Relaxed structures: I41md NbAs(001) on C2/m CoGe(110)

5 cells of NbAs(001) on 2 of CoGe(110), with [1-10] along [001]; the film is strained by +1.1% and −3.4% in the plane and +1.4% along its normal. The learned potential PET-MAD placed the film on the substrate, for up to three pairs of terminations. DFT then relaxed up to 6 Å on each side of the interface, with the rest of the substrate held and the rest of the film rigid, and the same atoms of each slab alone.

The interface (20 As, 32 Co, 32 Ge and 20 Nb atoms), relaxed in r2SCAN+rVV10:
104
Lattice="4.8611 0 0 -1.9212 11.9809 0 0 0 38.4" pbc="T T F"
Ge 0.254 2.849 6.863
Ge -0.707 8.839 6.863
Ge 2.249 0.929 7.413
Ge 1.288 6.919 7.413
Co 0.322 4.777 8.258
Co -0.638 10.767 8.258
Ge 2.736 4.607 8.412
Ge 1.776 10.598 8.412
Co 3.886 2.554 8.822
Co 2.925 8.544 8.822
Co 1.503 2.612 8.883
Co 0.542 8.602 8.883
Ge 0.287 0.626 9.576
Ge -0.674 6.616 9.576
Co 2.728 0.485 9.698
Co 1.768 6.475 9.698
Ge 0.249 3.845 10.42
Ge -0.711 9.835 10.42
Ge 2.681 2.434 10.914
Ge 1.72 8.424 10.914
Co 0.236 5.82 11.734
Co -0.725 11.811 11.734
Ge 2.664 5.694 11.817
Ge 1.703 11.684 11.817
Co 1.47 3.7 12.437
Co 3.901 3.7 12.437
Co 0.509 9.691 12.437
Co 2.94 9.691 12.437
Co 2.694 1.572 13.129
Ge 0.273 1.709 13.084
Co 1.733 7.562 13.129
Ge -0.687 7.699 13.084
Ge 0.273 5.03 13.952
Ge -0.687 11.021 13.952
Ge 2.667 3.515 14.444
Ge 1.706 9.506 14.444
Ge 3.617 0.858 15.301
Co 1.208 0.988 15.259
Ge 2.664 6.868 15.307
Co 0.254 6.998 15.254
Co 3.904 4.862 15.923
Co 0.484 10.815 15.942
Co 2.928 10.835 15.925
Co 1.466 4.871 15.975
Ge 0.279 2.854 16.605
Co 2.697 2.748 16.677
Co 1.725 8.709 16.739
Ge -0.7 8.822 16.694
Ge 1.207 0.154 17.459
Ge 0.205 6.2 17.469
Ge 2.777 4.802 17.897
Ge 1.708 10.78 17.883
Ge 3.558 1.895 18.812
Co 1.125 2.003 18.793
Co 0.114 7.981 18.915
Ge 2.59 7.782 19.015
Co 1.391 5.836 19.407
Co 2.404 0.015 19.532
Co 2.878 11.969 19.524
Ge -0.691 10.053 19.726
Co 3.838 5.897 19.828
Co 2.571 3.724 19.909
Ge 0.228 3.841 19.859
Co 1.705 9.723 19.879
Nb 1.166 1.497 21.469
Nb 1.3 6.238 21.683
Nb -1.091 8.547 21.734
Nb 1.473 11.116 21.763
Nb 3.579 3.908 21.993
As 3.572 1.494 22.697
As 1.368 8.659 22.689
As -0.958 11.051 22.704
As 1.175 3.844 22.801
As 3.72 6.282 22.769
Nb 4.67 0.261 24.727
Nb 2.527 7.47 24.744
Nb 0.199 9.847 24.712
Nb 2.37 2.66 24.761
Nb -0.003 5.054 24.773
As 2.24 0.257 25.715
As -0.072 2.648 25.735
As 2.431 5.068 25.735
As 0.1 7.463 25.727
As 2.63 9.855 25.715
Nb 3.502 1.463 27.676
Nb 1.174 3.859 27.676
Nb 3.706 6.255 27.676
Nb 1.377 8.651 27.676
Nb -0.951 11.047 27.676
As 1.071 1.461 28.682
As 3.604 3.857 28.682
As 1.275 6.253 28.682
As -1.054 8.649 28.682
As 1.479 11.045 28.682
Nb 2.237 0.262 30.701
Nb -0.092 2.658 30.701
Nb 2.44 5.054 30.701
Nb 0.112 7.45 30.701
Nb 2.644 9.847 30.701
As 4.665 0.261 31.644
As 2.336 2.658 31.644
As 0.007 5.054 31.644
As 2.54 7.45 31.644
As 0.211 9.846 31.644

The strained slab of I41md NbAs(001) alone (20 As and 20 Nb atoms), relaxed in r2SCAN+rVV10:
40
Lattice="4.8611 0 0 -1.9212 11.9809 0 0 0 23.04" pbc="T T F"
Nb 1.029 1.47 6.59
Nb 3.564 3.855 6.594
Nb 1.235 6.255 6.586
Nb -1.095 8.655 6.595
Nb 1.441 11.042 6.59
As 3.46 1.459 7.434
As 1.134 3.862 7.436
As 3.666 6.255 7.432
As 1.335 8.649 7.435
As -0.99 11.052 7.433
Nb 4.626 0.265 9.436
Nb 2.298 2.662 9.436
Nb -0.032 5.058 9.436
Nb 2.502 7.454 9.435
Nb 0.172 9.85 9.435
As 2.196 0.265 10.422
As -0.133 2.662 10.422
As 2.399 5.058 10.423
As 0.071 7.454 10.422
As 2.603 9.85 10.422
Nb 3.462 1.464 12.366
Nb 1.133 3.86 12.366
Nb 3.666 6.256 12.366
Nb 1.337 8.652 12.366
Nb -0.992 11.048 12.366
As 1.031 1.462 13.373
As 3.563 3.858 13.373
As 1.235 6.254 13.373
As -1.094 8.65 13.373
As 1.438 11.046 13.373
Nb 2.196 0.263 15.391
Nb -0.133 2.659 15.391
Nb 2.4 5.055 15.391
Nb 0.071 7.451 15.391
Nb 2.604 9.848 15.391
As 4.624 0.262 16.334
As 2.296 2.659 16.334
As -0.033 5.055 16.334
As 2.499 7.451 16.334
As 0.171 9.847 16.334

The interface (20 As, 32 Co, 32 Ge and 20 Nb atoms), relaxed in r2SCAN+rVV10:
104
Lattice="4.8611 0 0 -1.9212 11.9809 0 0 0 38.4" pbc="T T F"
Ge 2.025 0.864 6.889
Ge 1.065 6.854 6.889
Co 0.281 4.76 7.749
Co -0.68 10.751 7.749
Ge 2.731 4.572 7.761
Ge 1.77 10.562 7.761
Co 1.481 2.63 8.25
Co 0.521 8.621 8.25
Co 3.9 2.598 8.308
Co 2.939 8.588 8.308
Ge 0.249 0.649 8.987
Ge -0.712 6.639 8.987
Co 2.714 0.456 9.117
Co 1.753 6.446 9.117
Ge 0.253 3.847 9.852
Ge -0.707 9.837 9.852
Ge 2.668 2.448 10.279
Ge 1.707 8.439 10.279
Co 0.234 5.829 11.141
Co -0.727 11.819 11.141
Ge 2.664 5.693 11.224
Ge 1.704 11.683 11.224
Co 1.464 3.696 11.841
Co 0.503 9.686 11.841
Co 3.894 3.706 11.858
Co 2.934 9.697 11.858
Co 2.694 1.572 12.522
Ge 0.273 1.709 12.478
Co 1.733 7.562 12.522
Ge -0.687 7.699 12.478
Ge 0.273 5.03 13.345
Ge -0.687 11.021 13.345
Ge 2.667 3.515 13.838
Ge 1.706 9.506 13.838
Ge 3.627 0.847 14.705
Co 1.206 0.984 14.661
Ge 2.667 6.837 14.705
Co 0.246 6.974 14.661
Co 1.482 4.872 15.33
Co 3.906 4.859 15.337
Co 2.934 10.826 15.344
Co 0.519 10.832 15.362
Ge 0.258 2.874 15.86
Ge -0.676 8.83 15.917
Co 2.695 2.75 16.016
Co 1.779 8.717 16.039
Ge 0.283 6.086 16.939
Ge -0.73 11.958 16.969
Ge 2.709 4.721 17.348
Ge 1.67 10.627 17.416
Co 1.111 2.05 17.867
Co 0.296 8.12 18.007
Ge 3.523 1.856 18.077
Ge 2.735 7.87 18.191
Co 4.774 0.005 18.987
Co 1.523 5.862 18.982
Co 0.492 11.918 19.03
Co -0.923 5.975 19.08
Ge 0.044 3.844 19.168
Co 2.487 3.664 19.434
Ge -0.66 9.961 19.495
Co 1.853 9.656 19.593
Ge 1.208 1.694 20.093
Ge 0.558 7.464 20.195
Nb 3.106 6.979 21.536
Nb 3.302 2.206 21.602
Nb 0.812 4.612 21.562
Nb -1.366 11.638 21.635
Nb 0.828 9.416 21.872
As 3.22 4.599 22.571
As 0.802 2.224 22.69
As 3.258 9.287 22.727
As 1.103 11.836 22.654
As 0.737 6.912 22.754
Nb -0.493 3.389 24.629
Nb 2.041 5.759 24.649
Nb 1.847 0.987 24.663
Nb -0.337 8.176 24.7
Nb 2.193 10.571 24.688
As 4.267 0.999 25.648
As 1.935 3.379 25.645
As -0.398 5.763 25.656
As 2.104 8.16 25.666
As -0.224 10.58 25.656
Nb 0.654 2.182 27.605
Nb 3.186 4.578 27.605
Nb 0.857 6.974 27.605
Nb -1.471 9.371 27.605
Nb 1.061 11.767 27.605
As 3.084 2.18 28.612
As 0.755 4.576 28.612
As 3.288 6.972 28.612
As 0.959 9.368 28.612
As -1.37 11.765 28.612
Nb 4.249 0.981 30.63
Nb 1.92 3.377 30.63
Nb -0.408 5.774 30.63
Nb 2.124 8.17 30.63
Nb -0.205 10.566 30.63
As 1.816 0.981 31.574
As -0.512 3.377 31.574
As 2.02 5.773 31.574
As -0.309 8.169 31.574
As 2.224 10.566 31.574

The interface (20 As, 32 Co, 32 Ge and 20 Nb atoms), relaxed in r2SCAN+rVV10:
104
Lattice="4.8611 0 0 -1.9212 11.9809 0 0 0 38.4" pbc="T T F"
Ge 2.681 3.322 6.952
Ge 1.72 9.312 6.952
Co 0.268 3.506 7.059
Co -0.693 9.496 7.059
Co 1.468 1.375 7.59
Co 3.87 1.403 7.622
Co 0.507 7.365 7.59
Co 2.909 7.394 7.622
Ge -0.715 5.422 8.035
Ge -1.675 11.413 8.035
Co 1.742 5.214 8.197
Co 0.781 11.204 8.197
Ge 0.258 2.641 9.119
Ge -0.703 8.632 9.119
Ge 2.636 1.198 9.556
Ge 1.676 7.188 9.556
Ge 2.675 4.554 10.376
Co 0.24 4.694 10.371
Ge 1.714 10.544 10.376
Co -0.721 10.684 10.371
Co 1.476 2.567 11.086
Co 3.894 2.557 11.094
Co 2.933 8.548 11.094
Co 0.515 8.558 11.086
Ge 0.271 0.561 11.72
Ge -0.69 6.552 11.72
Co 2.694 0.427 11.761
Co 1.733 6.417 11.761
Ge 0.273 3.885 12.584
Ge -0.687 9.876 12.584
Ge 2.667 2.37 13.076
Ge 1.706 8.361 13.076
Ge 2.667 5.692 13.944
Co 0.246 5.829 13.899
Ge 1.706 11.682 13.944
Co -0.715 11.819 13.899
Co 1.47 3.7 14.591
Co 3.901 3.7 14.591
Co 0.509 9.691 14.591
Co 2.94 9.691 14.591
Ge 0.265 1.713 15.219
Ge -0.7 7.705 15.196
Co 2.672 1.587 15.283
Co 1.734 7.541 15.253
Ge 0.355 5.077 16.101
Ge -0.646 10.988 16.098
Ge 2.64 3.562 16.61
Ge 1.513 9.363 16.697
Ge 3.565 0.755 17.349
Co 1.152 0.948 17.413
Co 0.291 7.028 17.379
Ge 2.72 6.864 17.451
Co 2.833 10.788 17.889
Co 3.931 4.846 18.019
Co 1.445 4.857 18.249
Co 0.352 10.812 18.278
Ge 0.206 2.822 18.501
Co 2.693 2.612 18.791
Co 1.634 8.754 19.041
Ge -0.871 8.94 19.152
Ge 0.7 6.707 19.63
Ge 1.612 0.66 19.764
Ge 2.003 10.95 19.915
Ge 2.886 4.635 20.032
Nb 2.634 7.63 21.519
Nb 0.094 5.258 21.648
Nb 0.278 10.029 21.598
Nb 2.39 2.765 21.742
Nb 4.755 0.439 21.832
As -0.024 2.85 22.645
As 0.201 7.65 22.607
As 2.307 0.378 22.744
As 2.523 5.277 22.695
As 2.718 9.953 22.656
Nb 1.139 1.63 24.676
Nb 3.668 4.027 24.652
Nb 1.325 6.43 24.655
Nb -0.961 8.803 24.651
Nb 1.589 11.187 24.678
As 1.24 4.032 25.649
As 3.766 6.42 25.648
As 3.576 1.625 25.653
As 1.464 8.803 25.652
As -0.852 11.199 25.655
Nb 2.314 0.424 27.603
Nb -0.015 2.82 27.603
Nb 2.518 5.216 27.603
Nb 0.189 7.612 27.603
Nb 2.722 10.009 27.603
As 4.744 0.422 28.61
As 2.416 2.818 28.61
As 0.087 5.214 28.61
As 2.619 7.611 28.61
As 0.291 10.007 28.61
Nb 3.581 1.619 30.628
Nb 1.252 4.016 30.628
Nb 3.785 6.412 30.628
Nb 1.456 8.808 30.628
Nb -0.873 11.204 30.628
As 1.148 1.619 31.571
As 3.68 4.015 31.571
As 1.352 6.411 31.571
As -0.977 8.807 31.571
As 1.556 11.204 31.571
